Relaxed structures from a DFT study of Ti(CH3)Cl adsorbed on Al-terminated Al3Ti(110)

They can include metastable forms and reference structures, such as a clean host or a free molecule. Learned potentials proposed many of the starting structures, and made any amorphous part.

A slab (Al66CClH3Ti19), relaxed in rev-vdW-DF2 with the first 48 atoms held:
90
Lattice="10.842 0 0 -2.7105 12.9145 0 0 0 25" pbc="T T F"
Al 1.355 2.152 6
Al 4.066 2.152 6
Al 6.776 2.152 6
Al 9.487 2.152 6
Al -1.355 6.457 6
Al 1.355 6.457 6
Al 4.066 6.457 6
Al 6.776 6.457 6
Al -1.355 10.762 6
Al 1.355 10.762 6
Al 4.066 10.762 6
Al 6.776 10.762 6
Al 0 0 7.355
Ti 2.711 0 7.355
Al 5.421 0 7.355
Ti 8.132 0 7.355
Ti 0 4.305 7.355
Al 2.71 4.305 7.355
Ti 5.421 4.305 7.355
Al 8.132 4.305 7.355
Al 0 8.61 7.355
Ti 2.711 8.61 7.355
Al 5.421 8.61 7.355
Ti 8.131 8.61 7.355
Al 1.355 2.152 8.71
Al 4.066 2.152 8.71
Al 6.776 2.152 8.71
Al 9.487 2.152 8.71
Al -1.355 6.457 8.71
Al 1.355 6.457 8.71
Al 4.066 6.457 8.71
Al 6.776 6.457 8.71
Al -1.355 10.762 8.71
Al 1.355 10.762 8.71
Al 4.066 10.762 8.71
Al 6.776 10.762 8.71
Ti 0 0 10.066
Al 2.711 0 10.066
Ti 5.421 0 10.066
Al 8.132 0 10.066
Al 0 4.305 10.066
Ti 2.71 4.305 10.066
Al 5.421 4.305 10.066
Ti 8.132 4.305 10.066
Ti 0 8.61 10.066
Al 2.711 8.61 10.066
Ti 5.421 8.61 10.066
Al 8.131 8.61 10.066
Al 1.352 2.147 11.411
Al 4.065 2.152 11.412
Al 6.778 2.158 11.412
Al 9.486 2.153 11.406
Al 6.772 6.448 11.409
Al -1.35 6.452 11.415
Al 1.359 6.451 11.398
Al 4.06 6.452 11.379
Al -1.349 10.773 11.391
Al 1.363 10.767 11.386
Al 4.062 10.767 11.399
Al 6.773 10.767 11.419
Ti 8.136 8.616 12.724
Ti -0.004 4.312 12.783
Ti 5.416 4.326 12.792
Ti 2.711 8.609 12.777
Ti 0.003 12.893 12.791
Ti 5.422 12.905 12.787
Al 0.007 8.627 12.924
Al 5.419 8.585 12.925
Al 5.427 0.015 12.957
Al 2.7 4.281 12.951
Al 8.129 4.336 12.996
Al 8.13 12.887 12.999
Al 4.023 6.441 14.007
Al 1.39 10.767 14.026
Al 1.351 2.142 14.068
Al 4.064 2.151 14.068
Al 6.776 2.163 14.067
Al 9.486 2.153 14.057
Al -1.328 6.461 14.1
Al 1.355 6.461 14.05
Al -1.326 10.766 14.124
Al 4.065 10.756 14.053
Al 6.752 10.752 14.103
Al 6.749 6.447 14.179
Ti 8.074 8.532 15.325
C 6.734 7.162 16.279
H 6.194 8.123 16.495
Cl -1.293 9.937 16.501
H 6.045 6.36 16.576
H 7.614 7.073 16.961

A slab (Al66CClH3Ti19), relaxed in rev-vdW-DF2 with the first 48 atoms held:
90
Lattice="10.842 0 0 -2.7105 12.9145 0 0 0 25" pbc="T T F"
Al 1.355 2.152 6
Al 4.066 2.152 6
Al 6.776 2.152 6
Al 9.487 2.152 6
Al -1.355 6.457 6
Al 1.355 6.457 6
Al 4.066 6.457 6
Al 6.776 6.457 6
Al -1.355 10.762 6
Al 1.355 10.762 6
Al 4.066 10.762 6
Al 6.776 10.762 6
Al 0 0 7.355
Ti 2.711 0 7.355
Al 5.421 0 7.355
Ti 8.132 0 7.355
Ti 0 4.305 7.355
Al 2.71 4.305 7.355
Ti 5.421 4.305 7.355
Al 8.132 4.305 7.355
Al 0 8.61 7.355
Ti 2.711 8.61 7.355
Al 5.421 8.61 7.355
Ti 8.131 8.61 7.355
Al 1.355 2.152 8.71
Al 4.066 2.152 8.71
Al 6.776 2.152 8.71
Al 9.487 2.152 8.71
Al -1.355 6.457 8.71
Al 1.355 6.457 8.71
Al 4.066 6.457 8.71
Al 6.776 6.457 8.71
Al -1.355 10.762 8.71
Al 1.355 10.762 8.71
Al 4.066 10.762 8.71
Al 6.776 10.762 8.71
Ti 0 0 10.066
Al 2.711 0 10.066
Ti 5.421 0 10.066
Al 8.132 0 10.066
Al 0 4.305 10.066
Ti 2.71 4.305 10.066
Al 5.421 4.305 10.066
Ti 8.132 4.305 10.066
Ti 0 8.61 10.066
Al 2.711 8.61 10.066
Ti 5.421 8.61 10.066
Al 8.131 8.61 10.066
Al 1.357 2.154 11.415
Al 4.069 2.152 11.413
Al 6.777 2.153 11.404
Al 9.486 2.154 11.409
Al 4.061 6.441 11.422
Al 6.786 6.441 11.414
Al -1.353 6.457 11.393
Al 1.349 6.461 11.384
Al -1.354 10.762 11.4
Al 1.352 10.765 11.394
Al 4.056 10.775 11.443
Al 6.776 10.776 11.404
Al 5.412 8.588 12.742
Ti 2.711 0 12.783
Ti 8.133 0.009 12.769
Ti 0 4.309 12.778
Ti 5.423 4.299 12.768
Ti 2.711 8.608 12.786
Ti 8.117 8.617 12.787
Al -0.01 8.622 12.947
Al -0.004 0.015 12.977
Al 2.722 4.318 13.007
Al 8.125 4.306 12.973
Al 2.721 12.902 12.989
Al 1.336 6.466 14.004
Al 9.486 6.455 14.036
Al -1.366 10.768 14.045
Al 1.348 10.771 14.04
Al 1.357 2.155 14.071
Al 4.065 2.156 14.066
Al 6.774 2.155 14.055
Al 9.489 2.155 14.066
Al 6.772 6.478 14.084
Al 4.088 10.704 14.143
Al 6.753 10.755 14.067
Al 4.077 6.495 14.186
Ti 5.425 8.542 15.395
C 4.096 7.132 16.32
H 3.41 6.283 16.467
H 3.518 8.036 16.634
H 4.94 6.96 17.024
Cl 6.72 9.496 16.991

A slab (Al66CClH3Ti19), relaxed in rev-vdW-DF2 with the first 48 atoms held:
90
Lattice="10.842 0 0 -2.7105 12.9145 0 0 0 25" pbc="T T F"
Al 1.355 2.152 6
Al 4.066 2.152 6
Al 6.776 2.152 6
Al 9.487 2.152 6
Al -1.355 6.457 6
Al 1.355 6.457 6
Al 4.066 6.457 6
Al 6.776 6.457 6
Al -1.355 10.762 6
Al 1.355 10.762 6
Al 4.066 10.762 6
Al 6.776 10.762 6
Al 0 0 7.355
Ti 2.711 0 7.355
Al 5.421 0 7.355
Ti 8.132 0 7.355
Ti 0 4.305 7.355
Al 2.71 4.305 7.355
Ti 5.421 4.305 7.355
Al 8.132 4.305 7.355
Al 0 8.61 7.355
Ti 2.711 8.61 7.355
Al 5.421 8.61 7.355
Ti 8.131 8.61 7.355
Al 1.355 2.152 8.71
Al 4.066 2.152 8.71
Al 6.776 2.152 8.71
Al 9.487 2.152 8.71
Al -1.355 6.457 8.71
Al 1.355 6.457 8.71
Al 4.066 6.457 8.71
Al 6.776 6.457 8.71
Al -1.355 10.762 8.71
Al 1.355 10.762 8.71
Al 4.066 10.762 8.71
Al 6.776 10.762 8.71
Ti 0 0 10.066
Al 2.711 0 10.066
Ti 5.421 0 10.066
Al 8.132 0 10.066
Al 0 4.305 10.066
Ti 2.71 4.305 10.066
Al 5.421 4.305 10.066
Ti 8.132 4.305 10.066
Ti 0 8.61 10.066
Al 2.711 8.61 10.066
Ti 5.421 8.61 10.066
Al 8.131 8.61 10.066
Al 1.357 2.154 11.415
Al 4.069 2.152 11.413
Al 6.777 2.153 11.404
Al 9.486 2.154 11.409
Al 4.061 6.44 11.422
Al 6.786 6.441 11.414
Al -1.353 6.457 11.393
Al 1.349 6.461 11.383
Al -1.354 10.762 11.4
Al 1.352 10.765 11.394
Al 4.056 10.775 11.443
Al 6.776 10.775 11.404
Al 5.412 8.588 12.742
Ti 2.711 -0.001 12.783
Ti 8.133 0.009 12.769
Ti 0 4.309 12.778
Ti 5.423 4.299 12.768
Ti 2.711 8.608 12.786
Ti 8.117 8.617 12.786
Al -0.01 8.622 12.947
Al -0.004 0.015 12.977
Al 2.722 4.318 13.006
Al 8.125 4.306 12.973
Al 2.721 12.901 12.989
Al -1.356 6.455 14.036
Al 1.336 6.466 14.004
Al -1.366 10.768 14.045
Al 1.348 10.771 14.04
Al 1.357 2.154 14.071
Al 4.065 2.155 14.066
Al 6.774 2.155 14.055
Al 9.489 2.155 14.066
Al 6.773 6.478 14.083
Al 4.088 10.703 14.144
Al 6.753 10.754 14.066
Al 4.079 6.493 14.185
Ti 5.425 8.54 15.396
C 4.1 7.124 16.32
H 3.406 6.281 16.462
H 3.531 8.031 16.64
H 4.944 6.94 17.021
Cl 6.722 9.481 16.997

A slab (Al66CClH3Ti19), relaxed in rev-vdW-DF2 with the first 48 atoms held:
90
Lattice="10.842 0 0 -2.7105 12.9145 0 0 0 25" pbc="T T F"
Al 1.355 2.152 6
Al 4.066 2.152 6
Al 6.776 2.152 6
Al 9.487 2.152 6
Al -1.355 6.457 6
Al 1.355 6.457 6
Al 4.066 6.457 6
Al 6.776 6.457 6
Al -1.355 10.762 6
Al 1.355 10.762 6
Al 4.066 10.762 6
Al 6.776 10.762 6
Al 0 0 7.355
Ti 2.711 0 7.355
Al 5.421 0 7.355
Ti 8.132 0 7.355
Ti 0 4.305 7.355
Al 2.71 4.305 7.355
Ti 5.421 4.305 7.355
Al 8.132 4.305 7.355
Al 0 8.61 7.355
Ti 2.711 8.61 7.355
Al 5.421 8.61 7.355
Ti 8.131 8.61 7.355
Al 1.355 2.152 8.71
Al 4.066 2.152 8.71
Al 6.776 2.152 8.71
Al 9.487 2.152 8.71
Al -1.355 6.457 8.71
Al 1.355 6.457 8.71
Al 4.066 6.457 8.71
Al 6.776 6.457 8.71
Al -1.355 10.762 8.71
Al 1.355 10.762 8.71
Al 4.066 10.762 8.71
Al 6.776 10.762 8.71
Ti 0 0 10.066
Al 2.711 0 10.066
Ti 5.421 0 10.066
Al 8.132 0 10.066
Al 0 4.305 10.066
Ti 2.71 4.305 10.066
Al 5.421 4.305 10.066
Ti 8.132 4.305 10.066
Ti 0 8.61 10.066
Al 2.711 8.61 10.066
Ti 5.421 8.61 10.066
Al 8.131 8.61 10.066
Al 1.351 2.146 11.399
Al 4.061 2.147 11.415
Al 6.78 2.143 11.409
Al 9.493 2.148 11.378
Al -1.351 6.462 11.401
Al 1.348 6.461 11.386
Al 4.059 6.469 11.39
Al 6.779 6.463 11.42
Al -1.354 10.761 11.409
Al 1.356 10.764 11.409
Al 4.067 10.763 11.416
Al 6.777 10.761 11.409
Ti 5.416 4.311 12.723
Ti 2.715 0.009 12.785
Ti 8.138 0.019 12.79
Ti -0.001 4.304 12.778
Ti 2.708 8.591 12.79
Ti 8.131 8.598 12.79
Al 2.702 4.32 12.923
Al 8.134 4.282 12.926
Al -2.701 12.894 12.949
Al 5.425 0.028 12.997
Al -0.004 8.622 12.956
Al 5.422 8.587 13.001
Al 9.53 2.135 14.005
Al 1.323 6.463 14.025
Al 1.356 2.157 14.053
Al 4.039 2.158 14.098
Al 6.801 6.449 14.105
Al -1.353 6.451 14.055
Al 4.037 6.461 14.122
Al -1.353 10.761 14.068
Al 1.364 10.759 14.062
Al 4.068 10.765 14.07
Al 6.771 10.764 14.063
Al 6.806 2.141 14.178
Ti 5.485 4.23 15.325
C 6.821 2.856 16.279
H 7.361 3.816 16.497
Cl 4.003 5.625 16.499
H 7.512 2.055 16.574
H 5.942 2.764 16.963

A slab (Al66CClH3Ti19), relaxed in rev-vdW-DF2 with the first 48 atoms held:
90
Lattice="10.842 0 0 -2.7105 12.9145 0 0 0 25" pbc="T T F"
Al 1.355 2.152 6
Al 4.066 2.152 6
Al 6.776 2.152 6
Al 9.487 2.152 6
Al -1.355 6.457 6
Al 1.355 6.457 6
Al 4.066 6.457 6
Al 6.776 6.457 6
Al -1.355 10.762 6
Al 1.355 10.762 6
Al 4.066 10.762 6
Al 6.776 10.762 6
Al 0 0 7.355
Ti 2.711 0 7.355
Al 5.421 0 7.355
Ti 8.132 0 7.355
Ti 0 4.305 7.355
Al 2.71 4.305 7.355
Ti 5.421 4.305 7.355
Al 8.132 4.305 7.355
Al 0 8.61 7.355
Ti 2.711 8.61 7.355
Al 5.421 8.61 7.355
Ti 8.131 8.61 7.355
Al 1.355 2.152 8.71
Al 4.066 2.152 8.71
Al 6.776 2.152 8.71
Al 9.487 2.152 8.71
Al -1.355 6.457 8.71
Al 1.355 6.457 8.71
Al 4.066 6.457 8.71
Al 6.776 6.457 8.71
Al -1.355 10.762 8.71
Al 1.355 10.762 8.71
Al 4.066 10.762 8.71
Al 6.776 10.762 8.71
Ti 0 0 10.066
Al 2.711 0 10.066
Ti 5.421 0 10.066
Al 8.132 0 10.066
Al 0 4.305 10.066
Ti 2.71 4.305 10.066
Al 5.421 4.305 10.066
Ti 8.132 4.305 10.066
Ti 0 8.61 10.066
Al 2.711 8.61 10.066
Ti 5.421 8.61 10.066
Al 8.131 8.61 10.066
Al 1.354 2.151 11.409
Al 4.064 2.154 11.409
Al 6.776 2.154 11.409
Al 9.486 2.151 11.416
Al -1.349 6.446 11.39
Al 1.362 6.453 11.385
Al 4.062 6.452 11.401
Al 6.773 6.451 11.42
Al -1.351 10.768 11.415
Al 1.359 10.768 11.399
Al 4.059 10.767 11.378
Al 6.772 10.772 11.408
Ti 8.135 8.605 12.724
Ti 0.002 4.324 12.79
Ti 5.421 4.317 12.79
Ti 2.711 8.611 12.778
Ti -0.004 12.906 12.785
Ti 5.415 12.895 12.79
Al 5.412 0.021 12.95
Al 0.008 8.595 12.923
Al 5.418 8.632 12.925
Al 2.714 4.293 12.956
Al 8.131 4.328 13.001
Al 8.128 12.887 12.996
Al 1.388 6.453 14.025
Al 4.024 10.778 14.007
Al 9.485 2.15 14.07
Al 1.347 2.156 14.062
Al 4.063 2.154 14.068
Al 6.782 2.151 14.063
Al -1.327 6.454 14.121
Al 4.064 6.464 14.055
Al 6.754 6.465 14.103
Al -1.328 10.758 14.098
Al 1.355 10.758 14.053
Al 6.749 10.774 14.176
Ti 8.07 8.687 15.325
C 6.742 10.071 16.28
Cl -1.295 7.284 16.499
H 6.189 9.122 16.509
H 6.066 10.887 16.57
H 7.624 10.157 16.961
